Relaxed crystal structures

CaNi2Al8 (Pbam), relaxed in r2SCAN:
{"group": "Pbam", "cell": {"a": 12.485, "b": 14.393, "c": 3.947}, "sites": [["Ca", "4g", 0.1593, 0.1824, 0], ["Ni", "4g", 0.0354, 0.5939, 0], ["Ni", "4g", 0.1542, 0.9038, 0], ["Al", "2a", 0, 0, 0], ["Al", "2d", 0, 0.5, 0.5], ["Al", "4g", 0.0982, 0.7464, 0], ["Al", "4g", 0.1589, 0.4552, 0], ["Al", "4h", 0.0252, 0.8678, 0.5], ["Al", "4h", 0.0473, 0.3205, 0.5], ["Al", "4h", 0.1614, 0.6195, 0.5], ["Al", "4h", 0.1667, 0.0106, 0.5], ["Al", "4h", 0.2378, 0.8273, 0.5]]}

CaNiPb3 (Pm-3m), relaxed in r2SCAN:
{"group": "Pm-3m", "cell": {"a": 5.179}, "sites": [["Ca", "1a", 0, 0, 0], ["Ni", "1b", 0.5, 0.5, 0.5], ["Pb", "3c", 0, 0.5, 0.5]]}

CaNiSn3 (I4mm), relaxed in r2SCAN:
{"group": "I4mm", "cell": {"a": 4.674, "c": 10.855}, "sites": [["Ca", "2a", 0, 0, 0], ["Ni", "2a", 0, 0, 0.6633], ["Sn", "2a", 0, 0, 0.4378], ["Sn", "4b", 0, 0.5, 0.2541]]}

CaPr2Ni2 (R-3m), relaxed in r2SCAN:
{"group": "R-3m", "cell": {"a": 4.008, "c": 31.266}, "sites": [["Ca", "3a", 0, 0, 0], ["Pr", "6c", 0, 0, 0.4398], ["Ni", "6c", 0, 0, 0.1669]]}

CaY2Ni2 (R-3m), relaxed in r2SCAN:
{"group": "R-3m", "cell": {"a": 3.945, "c": 29.876}, "sites": [["Ca", "3a", 0, 0, 0], ["Y", "6c", 0, 0, 0.4406], ["Ni", "6c", 0, 0, 0.1664]]}

CaSm2Ni2 (R-3m), relaxed in r2SCAN:
{"group": "R-3m", "cell": {"a": 3.961, "c": 30.692}, "sites": [["Ca", "3a", 0, 0, 0], ["Sm", "6c", 0, 0, 0.4405], ["Ni", "6c", 0, 0, 0.1666]]}

CaPr2Ni2 (P-6m2), relaxed in r2SCAN:
{"group": "P-6m2", "cell": {"a": 3.996, "c": 10.555}, "sites": [["Ca", "1c", "1/3", "2/3", 0], ["Pr", "2g", 0, 0, 0.3208], ["Ni", "1d", "1/3", "2/3", 0.5], ["Ni", "1f", "2/3", "1/3", 0.5]]}

CaTh2Ni2 (P-6m2), relaxed in r2SCAN:
{"group": "P-6m2", "cell": {"a": 4.065, "c": 9.945}, "sites": [["Ca", "1c", "1/3", "2/3", 0], ["Th", "2g", 0, 0, 0.3271], ["Ni", "1d", "1/3", "2/3", 0.5], ["Ni", "1f", "2/3", "1/3", 0.5]]}

CaPr3Ni4 (P-6m2), relaxed in r2SCAN:
{"group": "P-6m2", "cell": {"a": 4.008, "c": 14.539}, "sites": [["Ca", "1c", "1/3", "2/3", 0], ["Pr", "2g", 0, 0, 0.2321], ["Pr", "1b", 0, 0, 0.5], ["Ni", "2h", "1/3", "2/3", 0.3576], ["Ni", "2i", "2/3", "1/3", 0.3577]]}
